Relaxed surfaces of Sr3Fe2O7 (I4/mmm)

Miller indices refer to the conventional cell with roughly a = 3.9 Å, c = 20.1 Å. A slab's termination, or an adsorbate's site, needn't be the most stable one. Unless it was free, the lattice is the bulk crystal's, which may come from another functional.

A (001) slab with H2O added as an adsorbate (Fe8H2O29Sr12), relaxed in r2SCAN with the first 38 atoms held:
51
Lattice="3.8242 3.8242 0 -3.8242 3.8242 0 0 0 33.2111" pbc="T T F"
O 0 0 6.472
O 0 3.824 6.472
Sr -1.912 1.912 6.673
Sr 1.912 1.912 6.673
Fe 0 0 8.366
O 0 1.912 8.386
O -1.912 3.824 8.386
Fe 0 3.824 8.366
O 1.912 3.824 8.386
O 0 5.736 8.386
O 0 0 10.298
Sr -1.912 1.912 10.327
Sr 1.912 1.912 10.327
O 0 3.824 10.298
O 0 1.912 12.231
O -1.912 3.824 12.231
O 1.912 3.824 12.231
O 0 5.736 12.231
Fe 0 0 12.262
Fe 0 3.824 12.262
Sr -1.912 1.912 14.006
Sr 1.912 1.912 14.006
O 0 0 14.196
O 0 3.824 14.196
O -1.912 1.912 16.515
O 1.912 1.912 16.515
Sr 0 0 16.705
Sr 0 3.824 16.705
Fe -1.912 1.912 18.449
Fe 1.912 1.912 18.449
O 0 1.912 18.48
O -1.912 3.824 18.48
O 1.912 3.824 18.48
O 0 5.736 18.48
Sr 0 0 20.384
O -1.912 1.912 20.413
O 1.912 1.912 20.413
Sr 0 3.824 20.384
Fe -1.913 1.915 22.333
O 0 1.913 22.321
O 1.912 3.824 22.286
Fe -1.913 5.733 22.333
O 0 5.736 22.321
O -1.913 3.824 22.359
Sr 0.065 3.824 24.071
Sr 3.756 3.824 24.071
O 1.912 1.971 24.232
O 1.912 5.678 24.232
H -1.917 3.015 25.482
H -1.917 4.634 25.482
O -1.923 3.824 26.061
